Relaxed structures: amorphous Si0.5Y0.5O1.27N0.32 on 4H-SiC

The learned potential PET-MAD made the insulator by melting and quenching. DFT then relaxed each cell, the stacks only partly.

A periodic stack with two interfaces, and hydrogen caps where the channel is cut (C120H24N14O61Si140Y20), relaxed in r2SCAN:
379
Lattice="9.2284 5.328 0 -9.2284 5.328 0 0 0 44.8629" pbc="T T T"
Si -1.493 2.69 0.023
Si -3.044 5.305 0.011
Si 4.627 7.964 0.052
Si -6.146 5.347 0.409
C -3.059 1.788 0.639
C 0.027 1.793 0.648
C -4.601 4.431 0.638
C 1.552 4.439 0.587
C 4.597 4.434 0.569
C 7.669 4.447 0.609
C -7.715 4.486 0.644
C -1.53 4.459 0.643
C -6.093 7.126 0.621
C -3.05 7.086 0.582
C 0.044 7.122 0.605
C 3.079 7.105 0.59
Si 0.002 1.782 2.504
Si 3.087 1.79 2.542
Si -1.531 4.448 2.511
Si 1.539 4.44 2.471
Si 4.61 4.436 2.472
Si 7.682 4.445 2.491
Si -3.067 7.101 2.486
Si 0.012 7.1 2.485
Si 3.073 7.088 2.491
Si 6.157 7.097 2.51
Si -4.603 4.435 2.567
Si 1.522 9.775 2.557
C -1.538 0.888 3.142
C 1.538 0.888 3.142
C -6.152 3.552 3.142
C -3.076 3.552 3.142
C 0 3.552 3.142
C 3.076 3.552 3.142
C 6.152 3.552 3.142
C -4.614 6.216 3.142
C -1.538 6.216 3.142
C 1.538 6.216 3.142
C 4.614 6.216 3.142
C 0 8.88 3.142
Si -1.538 0.888 5.036
Si 1.538 0.888 5.036
Si -6.152 3.552 5.036
Si -3.076 3.552 5.036
Si 0 3.552 5.036
Si 3.076 3.552 5.036
Si 6.152 3.552 5.036
Si -4.614 6.216 5.036
Si -1.538 6.216 5.036
Si 1.538 6.216 5.036
Si 4.614 6.216 5.036
Si 0 8.88 5.036
C -3.076 1.776 5.666
C 0 1.776 5.666
C 3.076 1.776 5.666
C -7.69 4.44 5.666
C -4.614 4.44 5.666
C -1.538 4.44 5.666
C 1.538 4.44 5.666
C 4.614 4.44 5.666
C 7.69 4.44 5.666
C -3.076 7.104 5.666
C 0 7.104 5.666
C 3.076 7.104 5.666
Si -3.076 1.776 7.554
Si 0 1.776 7.554
Si 3.076 1.776 7.554
Si -7.69 4.44 7.554
Si -4.614 4.44 7.554
Si -1.538 4.44 7.554
Si 1.538 4.44 7.554
Si 4.614 4.44 7.554
Si 7.69 4.44 7.554
Si -3.076 7.104 7.554
Si 0 7.104 7.554
Si 3.076 7.104 7.554
C 0 0 8.178
C -4.614 2.664 8.178
C -1.538 2.664 8.178
C 1.538 2.664 8.178
C 4.614 2.664 8.178
C -6.152 5.328 8.178
C -3.076 5.328 8.178
C 0 5.328 8.178
C 3.076 5.328 8.178
C 6.152 5.328 8.178
C -1.538 7.992 8.178
C 1.538 7.992 8.178
Si 0 0 10.071
Si -4.614 2.664 10.071
Si -1.538 2.664 10.071
Si 1.538 2.664 10.071
Si 4.614 2.664 10.071
Si -6.152 5.328 10.071
Si -3.076 5.328 10.071
Si 0 5.328 10.071
Si 3.076 5.328 10.071
Si 6.152 5.328 10.071
Si -1.538 7.992 10.071
Si 1.538 7.992 10.071
C -3.076 1.776 10.702
C 0 1.776 10.702
C 3.076 1.776 10.702
C -7.69 4.44 10.702
C -4.614 4.44 10.702
C -1.538 4.44 10.702
C 1.538 4.44 10.702
C 4.614 4.44 10.702
C 7.69 4.44 10.702
C -3.076 7.104 10.702
C 0 7.104 10.702
C 3.076 7.104 10.702
H -3.076 1.776 11.772
H 0 1.776 11.772
H 3.076 1.776 11.772
H -7.69 4.44 11.772
H -4.614 4.44 11.772
H -1.538 4.44 11.772
H 1.538 4.44 11.772
H 4.614 4.44 11.772
H 7.69 4.44 11.772
H -3.076 7.104 11.772
H 0 7.104 11.772
H 3.076 7.104 11.772
H -3.076 1.776 15.632
H 0 1.776 15.632
H 3.076 1.776 15.632
H -7.69 4.44 15.632
H -4.614 4.44 15.632
H -1.538 4.44 15.632
H 1.538 4.44 15.632
H 4.614 4.44 15.632
H 7.69 4.44 15.632
H -3.076 7.104 15.632
H 0 7.104 15.632
H 3.076 7.104 15.632
C -3.076 1.776 16.702
C 0 1.776 16.702
C 3.076 1.776 16.702
C -7.69 4.44 16.702
C -4.614 4.44 16.702
C -1.538 4.44 16.702
C 1.538 4.44 16.702
C 4.614 4.44 16.702
C 7.69 4.44 16.702
C -3.076 7.104 16.702
C 0 7.104 16.702
C 3.076 7.104 16.702
Si 0 0 17.333
Si -4.614 2.664 17.333
Si -1.538 2.664 17.333
Si 1.538 2.664 17.333
Si 4.614 2.664 17.333
Si -6.152 5.328 17.333
Si -3.076 5.328 17.333
Si 0 5.328 17.333
Si 3.076 5.328 17.333
Si 6.152 5.328 17.333
Si -1.538 7.992 17.333
Si 1.538 7.992 17.333
C 0 0 19.227
C -4.614 2.664 19.227
C -1.538 2.664 19.227
C 1.538 2.664 19.227
C 4.614 2.664 19.227
C -6.152 5.328 19.227
C -3.076 5.328 19.227
C 0 5.328 19.227
C 3.076 5.328 19.227
C 6.152 5.328 19.227
C -1.538 7.992 19.227
C 1.538 7.992 19.227
Si -3.076 1.776 19.85
Si 0 1.776 19.85
Si 3.076 1.776 19.85
Si -7.69 4.44 19.85
Si -4.614 4.44 19.85
Si -1.538 4.44 19.85
Si 1.538 4.44 19.85
Si 4.614 4.44 19.85
Si 7.69 4.44 19.85
Si -3.076 7.104 19.85
Si 0 7.104 19.85
Si 3.076 7.104 19.85
C -3.076 1.776 21.738
C 0 1.776 21.738
C 3.076 1.776 21.738
C -7.69 4.44 21.738
C -4.614 4.44 21.738
C -1.538 4.44 21.738
C 1.538 4.44 21.738
C 4.614 4.44 21.738
C 7.69 4.44 21.738
C -3.076 7.104 21.738
C 0 7.104 21.738
C 3.076 7.104 21.738
Si -1.538 0.888 22.369
Si 1.538 0.888 22.369
Si -6.152 3.552 22.369
Si -3.076 3.552 22.369
Si 0 3.552 22.369
Si 3.076 3.552 22.369
Si 6.152 3.552 22.369
Si -4.614 6.216 22.369
Si -1.538 6.216 22.369
Si 1.538 6.216 22.369
Si 4.614 6.216 22.369
Si 0 8.88 22.369
C -1.538 0.888 24.262
C 1.538 0.888 24.262
C -6.152 3.552 24.262
C -3.076 3.552 24.262
C 0 3.552 24.262
C 3.076 3.552 24.262
C 6.152 3.552 24.262
C -4.614 6.216 24.262
C -1.538 6.216 24.262
C 1.538 6.216 24.262
C 4.614 6.216 24.262
C 0 8.88 24.262
Si 4.608 4.446 24.845
Si -3.075 7.099 24.826
Si -1.538 9.766 24.834
Si -3.072 1.773 24.906
Si 0.004 1.787 24.938
Si 3.064 1.769 24.886
Si -4.615 4.426 24.925
Si -1.542 4.438 24.893
Si 1.518 4.435 24.943
Si 0.009 7.104 24.891
Si 3.08 7.104 24.929
Si 1.533 9.755 24.899
C 4.58 4.434 26.744
C 7.661 4.425 26.663
C -3.088 7.096 26.711
C -4.62 4.418 26.846
C -1.562 4.451 26.77
C -0.002 7.1 26.762
C 3.095 7.091 26.82
C 6.167 7.074 26.791
C 1.5 9.743 26.778
C 0.01 1.789 26.888
C 1.486 4.419 26.879
C -6.174 7.076 26.861
Si 4.603 2.657 27.068
Si 6.144 5.283 27.328
Si 9.168 5.298 27.321
Si -1.544 8.002 27.304
Si -1.562 2.692 27.447
Si -6.2 5.253 27.45
Si -3.089 5.341 27.38
Si -0.061 5.36 27.444
Si 3.036 5.311 27.452
Si 4.658 7.939 27.547
Si 1.548 7.951 27.473
Si 1.558 2.661 27.633
O 6.195 4.995 28.942
O -0.361 10.42 28.935
O 3.086 5.169 29.031
O -2.991 5.639 29.037
N -1.671 8.032 29.016
O -1.662 2.914 29.062
O -6.328 5.133 29.053
O -0.355 5.566 29.082
O 1.597 7.905 29.086
N -4.352 2.572 29.24
O 1.737 2.619 29.268
Si -1.723 9.658 29.655
Si -1.644 6.484 29.797
Si -2.857 2.483 30.153
Y -4.704 4.923 30.523
Y 1.15 9.612 30.474
Y 3.395 6.544 30.58
O 6.991 6.512 30.845
Si 2.194 2.239 30.916
O -5.561 6.833 31.059
O -1.13 9.566 31.122
O 1.105 1.026 31.248
O -3.291 3.518 31.349
N -1.534 6.349 31.412
Y 0.26 4.854 31.454
O 3.006 8.69 31.578
N 2.2 3.513 32.027
O 5.622 3.444 32.08
N 1.752 6.415 32.21
O -0.855 3.095 32.31
O 4.744 6.126 32.298
Y -0.799 0.919 32.439
O 0.602 8.938 32.607
Si 1.891 7.991 32.697
Si 5.469 4.817 32.956
Y -1.581 8.031 32.958
Y -5.119 7.483 33.331
Y -4.263 2.965 33.385
O 6.966 5.002 33.593
O -5.578 5.284 33.609
Si -1.053 3.689 33.821
O 0.123 4.785 33.866
Y 2.338 4.853 33.864
O -2.555 4.228 34.059
O 2.644 8.235 34.119
O 4.516 4.287 34.175
O -3.164 7.286 34.53
O -0.951 2.273 34.685
Si -6.281 4.43 34.819
O 4.883 6.844 34.954
O 2.752 2.779 35.213
O -7.791 5.003 35.158
O -0.748 8.667 35.426
N -4.997 4.007 35.817
Y 6.161 3.681 35.975
Y -3.04 5.34 35.975
Si 0.139 9.836 36.053
Si -1.31 1.989 36.315
Si 4.834 7.778 36.269
O 8.175 5.649 36.37
O -0.986 5.06 36.49
Si 2.88 3.364 36.699
N -2.788 2.619 36.855
O 1.672 4.549 36.891
O 4.184 4.243 37.072
N -0.064 2.569 37.272
Si 0.056 4.23 37.342
O -3.311 7.064 37.309
O 0.941 9.744 37.525
O 4.052 7.158 37.573
O 2.718 2.326 37.976
N 0.784 7.131 38.331
O -2.322 9.03 38.36
Y 2.775 5.805 38.595
Y 0.596 1.163 38.819
Si -2.912 7.469 38.825
Si 1.067 8.684 38.833
O -4.362 4.459 39.049
O 0.018 4.646 38.951
Y -3.573 2.412 39.073
Si -0.105 6.247 39.447
O 7.406 6.164 39.41
Si 3.391 2.316 39.537
Si 7.501 4.55 39.604
O -0.105 9.583 39.73
N -1.697 6.713 39.767
N 2.419 8.751 39.846
Si -5.675 4.689 39.925
N -4.2 7.746 39.914
N -6.55 6.157 39.98
O 2.715 3.664 40.258
O 4.196 6.229 40.339
O 0.966 6.079 40.738
O 0.221 1.817 40.909
O 6.787 4.248 41.016
O -2.977 3.069 41.179
Y 4.551 4.388 41.62
O -5.157 4.587 41.58
Y 0.753 3.888 41.724
Y 2.572 7.271 41.681
Y -2.658 7.105 41.8
Y -1.723 1.136 41.896
Y -7.544 5.949 42.076
Si -3.849 3.856 42.267
N 1.789 2.51 43.12
O 3.054 5.417 43.086
O -4.398 7.976 43.119
O -0.131 0.1 43.219
O -3.171 5.108 43.16
O -0.027 5.259 43.206
O 5.994 5.459 43.208
O -1.444 7.934 43.233
O -1.461 2.733 43.283
O -4.576 2.769 43.256
O 1.689 8.375 43.25
Si 3.057 5.326 44.748
Si -0.062 0.049 44.848
Si 1.573 2.657 44.77
Si 0.014 5.333 44.802
Si 6.121 5.345 44.822
Si -4.548 7.996 44.755
Si -1.486 7.996 44.824
Si 1.557 8.05 44.826

A periodic stack with two interfaces, and hydrogen caps where the channel is cut (C120H24N14O61Si140Y20), relaxed in r2SCAN:
379
Lattice="9.2284 5.328 0 -9.2284 5.328 0 0 0 45.2427" pbc="T T T"
Si 4.598 2.685 0.015
Si -6.112 5.288 0.009
Si 3.05 5.282 0.018
Si 6.143 5.345 0.106
Si 9.22 5.323 0.093
Si -3.069 5.369 0.068
C -0.046 1.78 0.584
C -4.592 4.405 0.628
C 1.51 4.391 0.561
C -1.536 4.46 0.615
C -6.173 7.089 0.566
C -3.091 7.138 0.643
C -0.024 7.108 0.558
C 3.036 7.073 0.623
C 1.545 9.758 0.607
C 4.603 4.447 0.651
C 6.134 7.098 0.683
C -1.543 9.762 0.677
Si -3.078 1.779 2.538
Si -0.007 1.784 2.495
Si 3.068 1.776 2.483
Si -4.607 4.43 2.514
Si -1.532 4.444 2.5
Si 1.528 4.425 2.471
Si 4.61 4.441 2.53
Si -3.075 7.113 2.524
Si -0.005 7.101 2.481
Si 3.066 7.097 2.511
Si -1.537 9.762 2.543
Si 1.541 9.763 2.514
C -1.538 0.888 3.142
C 1.538 0.888 3.142
C -6.152 3.552 3.142
C -3.076 3.552 3.142
C 0 3.552 3.142
C 3.076 3.552 3.142
C 6.152 3.552 3.142
C -4.614 6.216 3.142
C -1.538 6.216 3.142
C 1.538 6.216 3.142
C 4.614 6.216 3.142
C 0 8.88 3.142
Si -1.538 0.888 5.036
Si 1.538 0.888 5.036
Si -6.152 3.552 5.036
Si -3.076 3.552 5.036
Si 0 3.552 5.036
Si 3.076 3.552 5.036
Si 6.152 3.552 5.036
Si -4.614 6.216 5.036
Si -1.538 6.216 5.036
Si 1.538 6.216 5.036
Si 4.614 6.216 5.036
Si 0 8.88 5.036
C -3.076 1.776 5.666
C 0 1.776 5.666
C 3.076 1.776 5.666
C -7.69 4.44 5.666
C -4.614 4.44 5.666
C -1.538 4.44 5.666
C 1.538 4.44 5.666
C 4.614 4.44 5.666
C 7.69 4.44 5.666
C -3.076 7.104 5.666
C 0 7.104 5.666
C 3.076 7.104 5.666
Si -3.076 1.776 7.554
Si 0 1.776 7.554
Si 3.076 1.776 7.554
Si -7.69 4.44 7.554
Si -4.614 4.44 7.554
Si -1.538 4.44 7.554
Si 1.538 4.44 7.554
Si 4.614 4.44 7.554
Si 7.69 4.44 7.554
Si -3.076 7.104 7.554
Si 0 7.104 7.554
Si 3.076 7.104 7.554
C 0 0 8.178
C -4.614 2.664 8.178
C -1.538 2.664 8.178
C 1.538 2.664 8.178
C 4.614 2.664 8.178
C -6.152 5.328 8.178
C -3.076 5.328 8.178
C 0 5.328 8.178
C 3.076 5.328 8.178
C 6.152 5.328 8.178
C -1.538 7.992 8.178
C 1.538 7.992 8.178
Si 0 0 10.071
Si -4.614 2.664 10.071
Si -1.538 2.664 10.071
Si 1.538 2.664 10.071
Si 4.614 2.664 10.071
Si -6.152 5.328 10.071
Si -3.076 5.328 10.071
Si 0 5.328 10.071
Si 3.076 5.328 10.071
Si 6.152 5.328 10.071
Si -1.538 7.992 10.071
Si 1.538 7.992 10.071
C -3.076 1.776 10.702
C 0 1.776 10.702
C 3.076 1.776 10.702
C -7.69 4.44 10.702
C -4.614 4.44 10.702
C -1.538 4.44 10.702
C 1.538 4.44 10.702
C 4.614 4.44 10.702
C 7.69 4.44 10.702
C -3.076 7.104 10.702
C 0 7.104 10.702
C 3.076 7.104 10.702
H -3.076 1.776 11.772
H 0 1.776 11.772
H 3.076 1.776 11.772
H -7.69 4.44 11.772
H -4.614 4.44 11.772
H -1.538 4.44 11.772
H 1.538 4.44 11.772
H 4.614 4.44 11.772
H 7.69 4.44 11.772
H -3.076 7.104 11.772
H 0 7.104 11.772
H 3.076 7.104 11.772
H -3.076 1.776 15.632
H 0 1.776 15.632
H 3.076 1.776 15.632
H -7.69 4.44 15.632
H -4.614 4.44 15.632
H -1.538 4.44 15.632
H 1.538 4.44 15.632
H 4.614 4.44 15.632
H 7.69 4.44 15.632
H -3.076 7.104 15.632
H 0 7.104 15.632
H 3.076 7.104 15.632
C -3.076 1.776 16.702
C 0 1.776 16.702
C 3.076 1.776 16.702
C -7.69 4.44 16.702
C -4.614 4.44 16.702
C -1.538 4.44 16.702
C 1.538 4.44 16.702
C 4.614 4.44 16.702
C 7.69 4.44 16.702
C -3.076 7.104 16.702
C 0 7.104 16.702
C 3.076 7.104 16.702
Si 0 0 17.333
Si -4.614 2.664 17.333
Si -1.538 2.664 17.333
Si 1.538 2.664 17.333
Si 4.614 2.664 17.333
Si -6.152 5.328 17.333
Si -3.076 5.328 17.333
Si 0 5.328 17.333
Si 3.076 5.328 17.333
Si 6.152 5.328 17.333
Si -1.538 7.992 17.333
Si 1.538 7.992 17.333
C 0 0 19.227
C -4.614 2.664 19.227
C -1.538 2.664 19.227
C 1.538 2.664 19.227
C 4.614 2.664 19.227
C -6.152 5.328 19.227
C -3.076 5.328 19.227
C 0 5.328 19.227
C 3.076 5.328 19.227
C 6.152 5.328 19.227
C -1.538 7.992 19.227
C 1.538 7.992 19.227
Si -3.076 1.776 19.85
Si 0 1.776 19.85
Si 3.076 1.776 19.85
Si -7.69 4.44 19.85
Si -4.614 4.44 19.85
Si -1.538 4.44 19.85
Si 1.538 4.44 19.85
Si 4.614 4.44 19.85
Si 7.69 4.44 19.85
Si -3.076 7.104 19.85
Si 0 7.104 19.85
Si 3.076 7.104 19.85
C -3.076 1.776 21.738
C 0 1.776 21.738
C 3.076 1.776 21.738
C -7.69 4.44 21.738
C -4.614 4.44 21.738
C -1.538 4.44 21.738
C 1.538 4.44 21.738
C 4.614 4.44 21.738
C 7.69 4.44 21.738
C -3.076 7.104 21.738
C 0 7.104 21.738
C 3.076 7.104 21.738
Si -1.538 0.888 22.369
Si 1.538 0.888 22.369
Si -6.152 3.552 22.369
Si -3.076 3.552 22.369
Si 0 3.552 22.369
Si 3.076 3.552 22.369
Si 6.152 3.552 22.369
Si -4.614 6.216 22.369
Si -1.538 6.216 22.369
Si 1.538 6.216 22.369
Si 4.614 6.216 22.369
Si 0 8.88 22.369
C -1.538 0.888 24.262
C 1.538 0.888 24.262
C -6.152 3.552 24.262
C -3.076 3.552 24.262
C 0 3.552 24.262
C 3.076 3.552 24.262
C 6.152 3.552 24.262
C -4.614 6.216 24.262
C -1.538 6.216 24.262
C 1.538 6.216 24.262
C 4.614 6.216 24.262
C 0 8.88 24.262
Si 1.54 4.436 24.834
Si -3.062 1.769 24.91
Si 0.001 1.778 24.901
Si -7.687 4.446 24.923
Si -4.614 4.441 24.916
Si -1.549 4.446 24.89
Si 4.619 4.439 24.873
Si -6.148 7.096 24.914
Si -3.074 7.1 24.888
Si 0.006 7.11 24.86
Si 3.075 7.112 24.88
Si -1.538 9.766 24.929
C 1.558 4.436 26.688
C 0.031 7.109 26.723
C -3.031 1.761 26.818
C 0.014 1.807 26.79
C -4.604 4.438 26.818
C 4.615 4.445 26.763
C -7.685 4.466 26.828
C -1.55 4.478 26.786
C -3.07 7.101 26.768
C 3.083 7.124 26.761
C -6.125 7.1 26.88
C -1.539 9.752 26.855
Si 0.028 5.339 27.237
Si 3.078 5.353 27.287
Si -4.574 2.641 27.402
Si 1.547 2.688 27.356
Si 6.136 5.314 27.449
Si -1.51 7.93 27.406
Si -4.557 8.009 27.382
Si 1.535 8.01 27.405
Si -0.004 0.048 27.517
Si -1.513 2.714 27.451
Si -6.134 5.297 27.515
Si -3.097 5.352 27.482
O 0.255 5.269 28.912
O 2.909 5.286 28.941
O -1.39 7.657 29.007
O 4.654 7.858 28.997
O -1.407 2.927 29.059
O 1.549 2.973 29.063
O 5.862 5.172 29.103
O -3.121 5.465 29.131
O 1.479 8.046 29.056
O -4.383 8.076 29.078
N -0.05 0.182 29.197
O -6.032 5.251 29.189
Si 1.612 4.576 29.611
Si 5.279 4.036 30.108
Y 3.243 8.482 30.325
Y -0.242 8.971 30.295
Y -0.149 1.94 30.45
Y -1.39 5.457 30.394
Y -5.116 6.579 30.74
O -2.589 9.059 31.039
N 4.045 3.831 31.209
N 1.341 4.714 31.228
O -1.548 3.584 31.705
O 1.585 9.201 31.727
N -4.423 4.168 31.75
O -1.051 7.194 31.826
Si 2.82 4.563 32.046
O -0.351 0.287 32.115
O -7.068 6.511 32.056
Si -2.358 8.034 32.322
Si -2.927 3.358 32.462
Si -8.005 5.231 32.499
O 3.25 6.249 32.547
O -3.582 6.979 32.519
N 6.006 7.104 33.085
Si -4.744 4.491 33.374
O 2.463 3.975 33.546
Si 4.409 6.939 33.531
O -2.145 8.817 33.728
O -3.129 4.437 33.815
O 3.72 8.443 33.995
O -8.093 5.159 34.121
Y 7.986 5.553 34.195
O -5.423 5.672 34.204
Y 1.664 5.852 34.511
Y 2.235 1.93 34.551
O 4.002 6.137 34.937
Y -3.289 6.731 34.906
O 0.087 1.955 35.264
O 4.144 2.71 35.643
O 0.686 4.476 35.649
O 1.254 7.709 35.84
O -1.811 3.438 36.049
O 6.324 5.566 35.977
Y -6.184 4.019 36.071
O -1.376 6.811 36.095
Si -0.217 3.253 36.195
O -4.002 5.116 36.322
O -0.84 9.366 36.299
Si 4.821 6.267 36.412
Si -0.198 7.798 36.631
N -4.344 2.569 36.819
Si -3.18 3.808 36.829
O -6.874 5.974 36.8
Si 4.341 3.443 37.07
Si 7.052 4.556 37.088
O -3.216 8.562 37.309
N 4.022 5.09 37.372
O 0.31 3.166 37.759
O 3.471 2.613 38.227
O -2.512 4.426 38.233
Si -6.554 6.465 38.307
N -0.071 7.578 38.319
O 7.259 5.346 38.413
Y -2.223 6.732 38.834
O 2.583 8.369 38.782
O -5.523 5.338 38.951
O 1.319 1.294 39.235
Y 2.476 5.109 39.174
Si 0.299 2.643 39.322
Si 1.054 8.034 39.517
Si -5.51 3.869 39.681
Si -2.401 3.867 39.798
O -3.994 3.21 39.885
N -1.213 2.694 40.042
Y 6.169 5.026 40.198
O -2.918 8.185 40.23
O 1.281 3.634 40.251
O 1.435 6.651 40.392
O 3.906 5.182 40.726
N -2.344 5.289 40.735
O 0.658 9.058 40.673
O -5.968 3.836 41.219
O -5.6 6.779 41.441
O 7.686 5.099 41.558
Y -7.417 5.515 42.099
Y -3.463 7.073 42.084
Y 3.016 3.382 42.234
Y -0.389 3.529 42.285
Y 3.143 6.844 42.317
Y -0.07 7.187 42.27
Y -4.098 4.09 42.53
Si 7.651 4.625 43.072
N 1.368 2.432 43.315
N 0.01 5.37 43.383
N -1.654 8.265 43.426
O 1.542 7.939 43.524
O -1.822 2.821 43.607
O 4.611 2.799 43.616
O -6.013 5.109 43.624
O 3.074 5.17 43.612
N 4.577 7.727 43.551
O -0.108 10.525 43.649
O 6.337 5.334 43.712
O -3.11 5.561 43.675
Si 1.482 2.601 45.068
Si -0.001 5.322 45.103
Si -1.623 2.688 45.231
Si 4.599 7.911 45.235
Si -1.575 8.016 45.204
Si 1.528 7.977 45.208
